Relaxed structures: F-43m CdSe(100) on Pnma CuSbS2(001)

6 cells of CdSe(100) on 5 of CuSbS2(001), with [010] along [100]; the film is strained by +2.8% and −1.1% in the plane and −1.1% along its normal. The learned potential PET-MAD placed the film on the substrate, for up to three pairs of terminations. DFT then relaxed up to 6 Å on each side of the interface, with the rest of the substrate held and the rest of the film rigid, and the same atoms of each slab alone.

The strained slab of F-43m CdSe(100) alone (48 Cd and 48 Se atoms), relaxed in r2SCAN+rVV10:
96
Lattice="0 6.0424 0 -18.8441 0 0 0 0 38.4" pbc="T T F"
Se -13.54 1.93 6.825
Se -7.262 1.931 6.827
Se -0.972 1.936 6.828
Cd -18.575 0.852 8.698
Cd -12.293 0.855 8.696
Cd -6.012 0.858 8.697
Cd -14.683 3.117 8.696
Cd -8.404 3.119 8.696
Cd -2.12 3.117 8.698
Se -16.637 1.981 10.117
Se -10.357 1.982 10.117
Se -4.075 1.982 10.119
Se -13.494 4.999 10.146
Se -7.213 5.001 10.146
Se -0.932 4.999 10.149
Cd -15.091 0.451 11.651
Cd -8.81 0.452 11.651
Cd -2.528 0.451 11.652
Cd -18.195 3.493 11.656
Cd -11.916 3.494 11.655
Cd -5.635 3.495 11.656
Se -13.502 1.972 13.159
Se -7.22 1.972 13.159
Se -0.939 1.972 13.159
Se -16.642 4.994 13.159
Se -10.361 4.994 13.159
Se -4.08 4.994 13.159
Cd -18.213 0.462 14.669
Cd -11.931 0.462 14.669
Cd -5.65 0.462 14.669
Cd -15.072 3.483 14.669
Cd -8.791 3.483 14.669
Cd -2.509 3.483 14.669
Se -16.642 1.972 16.179
Se -10.361 1.972 16.179
Se -4.08 1.972 16.179
Se -13.502 4.994 16.179
Se -7.22 4.994 16.179
Se -0.939 4.994 16.179
Cd -15.072 0.462 17.689
Cd -8.791 0.462 17.689
Cd -2.509 0.462 17.689
Cd -18.213 3.483 17.689
Cd -11.931 3.483 17.689
Cd -5.65 3.483 17.689
Se -13.502 1.972 19.2
Se -7.22 1.972 19.2
Se -0.939 1.972 19.2
Se -16.642 4.994 19.2
Se -10.361 4.994 19.2
Se -4.08 4.994 19.2
Cd -18.213 0.462 20.71
Cd -11.931 0.462 20.71
Cd -5.65 0.462 20.71
Cd -15.072 3.483 20.71
Cd -8.791 3.483 20.71
Cd -2.509 3.483 20.71
Se -16.642 1.972 22.22
Se -10.361 1.972 22.22
Se -4.08 1.972 22.22
Se -13.502 4.994 22.22
Se -7.22 4.994 22.22
Se -0.939 4.994 22.22
Cd -15.072 0.462 23.731
Cd -8.791 0.462 23.731
Cd -2.509 0.462 23.731
Cd -18.213 3.483 23.731
Cd -11.931 3.483 23.731
Cd -5.65 3.483 23.731
Se -13.502 1.972 25.241
Se -7.22 1.972 25.241
Se -0.939 1.972 25.241
Se -16.642 4.994 25.241
Se -10.361 4.994 25.241
Se -4.08 4.994 25.241
Cd -18.228 0.478 26.74
Cd -11.946 0.478 26.74
Cd -5.665 0.478 26.74
Cd -15.051 3.469 26.742
Cd -8.77 3.469 26.742
Cd -2.489 3.469 26.742
Se -16.642 1.977 28.258
Se -10.36 1.977 28.258
Se -4.079 1.977 28.258
Se -13.502 4.997 28.281
Se -7.221 4.997 28.281
Se -0.94 4.997 28.281
Cd -15.437 0.092 29.701
Cd -9.155 0.092 29.701
Cd -2.874 0.092 29.701
Cd -17.841 3.864 29.7
Cd -11.559 3.864 29.7
Cd -5.278 3.864 29.7
Se -16.636 4.994 31.573
Se -10.354 4.994 31.573
Se -4.073 4.994 31.573
